Relaxed surfaces of ScNaTe2 (R-3m)

Miller indices refer to the conventional cell with roughly a = 4.2 Å, c = 22.2 Å. A slab's termination, or an adsorbate's site, needn't be the most stable one. Unless it was free, the lattice is the bulk crystal's, which may come from another functional.

A (10-14) slab (5 Na, 5 Sc and 10 Te atoms), relaxed in r2SCAN+rVV10:
20
Lattice="4.2132 0 0 0 8.8544 0 0 0 27.3134" pbc="T T F"
Te 0 4.857 7.299
Na 2.107 2.455 7.512
Te 0 8.809 7.635
Sc 2.107 6.749 7.828
Na 0 4.419 10.479
Sc 0 0.036 10.596
Te 2.107 6.81 10.63
Te 2.107 2.055 10.703
Te 0 8.821 13.555
Sc 2.107 2.005 13.657
Na 2.107 6.432 13.657
Te 0 4.043 13.759
Te 2.107 1.954 16.611
Sc 0 3.974 16.717
Te 2.107 6.054 16.684
Na 0 8.445 16.834
Sc 2.107 6.115 19.485
Te 0 4.055 19.678
Na 2.107 1.555 19.802
Te 0 8.007 20.014

A (10-17) slab (14 Na, 14 Sc and 28 Te atoms), relaxed in r2SCAN+rVV10:
56
Lattice="8.4264 0 0 -2.1066 11.279 0 0 0 31.6529" pbc="T T F"
Na -0.001 6.846 7.622
Te 2.139 4.842 8.196
Te 6.287 4.842 8.198
Te 2.103 0.983 8.949
Te 6.323 1.005 8.955
Sc 4.209 2.95 8.977
Sc 0.003 2.978 8.983
Na 2.14 10.148 9.865
Na 6.286 10.144 9.866
Te 0 7.818 10.528
Te 4.213 7.789 10.525
Sc 2.124 5.812 10.973
Sc 6.302 5.811 10.973
Te 0.001 3.84 11.649
Te 4.211 3.822 11.644
Na 2.1 1.485 12.143
Na 6.326 1.495 12.156
Te 2.106 10.546 12.983
Te 6.32 10.544 12.984
Sc 4.212 8.535 13.39
Sc 0 8.557 13.432
Te 2.1 6.544 13.828
Te 6.326 6.543 13.829
Na 0 4.285 14.723
Na 4.213 4.289 14.721
Te 2.107 1.998 15.383
Te 6.319 2.006 15.391
Sc 4.224 0 15.826
Sc 8.416 0 15.827
Te -0.001 9.281 16.269
Te 4.214 9.273 16.262
Na 2.107 6.994 16.93
Na 6.32 6.99 16.932
Te 0.006 4.735 17.824
Te 4.207 4.736 17.824
Sc 2.106 2.722 18.221
Sc 6.321 2.744 18.263
Te 0.001 0.733 18.67
Te 4.213 0.735 18.669
Na 0.007 9.794 19.51
Na 4.207 9.784 19.497
Te 2.105 7.439 20.004
Te 6.322 7.457 20.009
Sc -0.018 5.467 20.68
Sc 4.231 5.468 20.68
Te 2.107 3.461 21.125
Te 6.32 3.49 21.128
Na -0.034 1.131 21.787
Na 4.247 1.135 21.787
Sc 2.104 8.301 22.67
Sc 6.324 8.329 22.676
Te 0.004 10.296 22.704
Te 4.21 10.274 22.698
Te -0.032 6.437 23.457
Te 4.246 6.437 23.455
Na 2.108 4.433 24.031

A (10-11) slab (8 Na, 8 Sc and 16 Te atoms), relaxed in r2SCAN+rVV10:
32
Lattice="7.7877 0 0 2.2794 8.1123 0 0 0 29.3016" pbc="T T F"
Na 5.315 5.1 7.657
Te 6.717 2.477 8.191
Te 7.929 6.527 8.166
Sc 8.709 4.089 9.446
Sc 7.563 0.086 9.452
Te 2.24 1.547 10.121
Te 3.412 5.613 10.099
Na 6.187 7.064 10.83
Na 5.003 2.922 10.858
Te 6.529 0.343 12.044
Te 7.667 4.421 12.032
Sc 1.153 1.871 12.842
Sc 2.298 5.911 12.868
Te 3.466 3.4 13.755
Te 4.6 7.462 13.755
Na 6.173 4.832 14.644
Na 5.034 0.772 14.658
Te 7.74 2.204 15.547
Te 8.886 6.254 15.547
Sc 3.401 7.805 16.434
Sc 2.266 3.733 16.459
Te 3.539 1.183 17.269
Te 4.678 5.261 17.258
Na 6.204 2.682 18.444
Na 7.299 6.652 18.472
Te 1.179 4.056 19.18
Te 2.286 8.103 19.202
Sc 2.498 1.515 19.856
Sc 3.643 5.518 19.85
Te 4.49 3.127 21.11
Te 5.557 7.189 21.135
Na 5.892 0.504 21.645

A (12-38) slab (9 Na, 9 Sc and 18 Te atoms), relaxed in r2SCAN+rVV10:
36
Lattice="8.8544 0 0 -4.0096 10.401 0 0 0 27.0719" pbc="T T F"
Te 5.109 1.818 7.457
Na 2.661 0.059 8.464
Te 2.818 5.215 8.588
Sc 6.589 0.086 9.027
Te 4.845 8.866 9.43
Sc 4.525 3.368 9.792
Na 0.525 3.629 9.86
Te 0.698 8.725 10.011
Sc 2.934 6.956 10.801
Te 6.852 1.943 11.068
Na -1.786 7.261 11.126
Te 2.682 1.8 11.247
Te 4.908 5.245 12.093
Na 0.325 0.085 12.208
Sc 4.818 0.118 12.419
Te 0.808 5.437 12.351
Te 2.913 8.738 13.358
Sc 2.84 3.655 13.536
Na 7.267 3.655 13.536
Te -1.242 8.972 13.713
Te 4.872 1.873 14.721
Sc 0.862 7.192 14.653
Na 5.355 7.225 14.864
Te 0.772 2.065 14.979
Te 2.998 5.51 15.824
Na 7.466 0.049 15.946
Te -1.172 5.367 16.004
Sc 2.746 0.354 16.271
Te 0.972 8.986 17.061
Na 5.155 3.681 17.212
Sc 1.155 3.941 17.28
Te -3.175 8.845 17.642
Sc -0.909 7.224 18.045
Te 2.862 2.095 18.484
Na 3.019 7.25 18.608
Te 0.571 5.492 19.615

A (0001) slab (4 Na, 4 Sc and 8 Te atoms), relaxed in r2SCAN+rVV10:
16
Lattice="4.2132 0 0 0 7.2975 0 0 0 29.6962" pbc="T T F"
Na 0 0.021 7.926
Te 0 2.495 9.486
Te 2.107 6.019 9.503
Sc 2.107 1.239 11.112
Sc 0 4.843 11.185
Te 0 0.005 12.779
Te 2.107 3.644 12.817
Na 2.107 6.112 14.832
Na 0 2.402 14.865
Te 2.107 1.211 16.917
Te 0 4.87 16.879
Sc 2.107 3.67 18.511
Sc 0 7.275 18.584
Te 0 2.495 20.193
Te 2.107 6.019 20.21
Na 2.107 1.196 21.77

A (11-26) slab (7 Na, 7 Sc and 14 Te atoms), relaxed in r2SCAN+rVV10:
28
Lattice="7.2975 0 0 2.4325 8.5137 0 0 0 27.5167" pbc="T T F"
Te 7.509 5.265 7.399
Na 1.246 2.414 8.227
Sc 2.473 6.177 8.663
Te 4.668 7.914 8.86
Te 3.782 3.836 9.318
Sc 6.128 5.478 9.918
Na 4.72 1.005 10.101
Te 8.472 6.843 11.035
Te 7.279 2.946 11.083
Na 1.224 0.095 11.847
Sc 2.464 4.292 11.971
Te 4.877 5.774 12.707
Te 3.65 1.848 12.95
Sc 6.081 3.301 13.758
Na 7.297 7.558 13.758
Te 8.513 4.755 14.567
Te 7.285 0.829 14.81
Sc 2.401 2.31 15.546
Na 3.641 6.507 15.67
Te 4.884 3.656 16.434
Te 6.123 8.273 16.482
Na 7.442 5.598 17.416
Sc 6.034 1.124 17.599
Te 1.083 2.767 18.199
Te 2.629 7.202 18.656
Sc 2.392 0.425 18.854
Na 3.619 4.188 19.29
Te 4.654 1.337 20.117

A (01-12) slab (5 Na, 5 Sc and 10 Te atoms), relaxed in r2SCAN+rVV10:
20
Lattice="4.2132 0 0 0 7.7877 0 0 0 32.1064" pbc="T T F"
Te 0 5.494 7.435
Na 0 2.885 9.076
Sc 2.107 6.263 9.13
Te 0 0.03 10.643
Te 2.107 4.179 11.044
Na 2.107 1.495 12.562
Sc 0 5.543 12.585
Te 2.107 6.7 14.257
Te 0 3.191 14.379
Na 0 0.475 16.053
Sc 2.107 4.369 16.053
Te 0 5.546 17.727
Te 2.107 2.038 17.85
Sc 0 3.194 19.521
Na 2.107 7.242 19.545
Te 2.107 4.559 21.062
Te 0 0.92 21.463
Sc 2.107 2.475 22.976
Na 0 5.852 23.03
Te 0 3.243 24.671

A (21-31) slab (16 Na, 16 Sc and 32 Te atoms), relaxed in r2SCAN+rVV10:
64
Lattice="11.1471 0 0 4.7773 14.8247 0 0 0 25.9115" pbc="T T F"
Te 4.661 8.549 7.498
Te 2.211 1.374 7.629
Na 4.349 3.51 7.648
Te 11.289 5.808 8.303
Te 13.64 13.261 8.336
Sc 2.502 7.236 8.641
Sc 4.865 14.67 8.636
Na 8.918 3.693 8.815
Na 11.186 11.075 8.771
Te 6.307 1.626 9.031
Te 8.7 8.999 9.019
Sc 6.315 7.602 9.608
Sc 3.879 0.209 9.665
Na 4.098 10.897 9.663
Te 6.524 12.997 10.035
Na 1.523 3.621 10.069
Te 4.138 5.523 10.067
Te 10.333 1.555 10.649
Te 12.76 8.976 10.621
Sc 10.301 7.282 10.685
Sc 12.694 14.673 10.739
Te 7.94 5.601 11.095
Te 10.306 13.037 11.09
Na 8.07 10.714 11.507
Na 5.713 3.326 11.6
Te 3.085 1.525 12.015
Te 5.465 8.908 11.964
Sc 3.133 7.102 12.417
Sc 5.533 14.511 12.388
Te 11.882 5.535 12.626
Te 14.278 12.943 12.598
Na 11.948 10.819 12.927
Na 9.55 3.407 12.985
Te 7.22 1.283 13.313
Te 9.616 8.691 13.285
Sc 7.217 7.124 13.495
Sc 9.595 14.539 13.524
Te 4.886 5.318 13.947
Te 7.266 12.701 13.896
Na 4.638 10.9 14.311
Na 2.28 3.512 14.405
Te 11.192 1.189 14.821
Te 13.558 8.625 14.817
Sc 11.197 6.944 15.226
Sc 13.581 14.378 15.173
Te 8.738 5.25 15.291
Te 11.165 12.671 15.263
Te 6.213 8.703 15.845
Na 8.828 10.605 15.843
Te 3.827 1.229 15.877
Na 6.253 3.329 16.249
Sc 6.472 14.017 16.246
Sc 4.036 6.624 16.303
Te 12.798 5.227 16.892
Te 15.191 12.6 16.88
Na 10.312 3.151 17.14
Na 12.579 10.533 17.096
Sc 7.849 6.99 17.271
Sc 10.263 14.381 17.275
Te 7.858 0.965 17.576
Te 10.209 8.418 17.609
Na 6.002 10.716 18.263
Te 8.14 12.852 18.282
Te 5.69 5.677 18.414
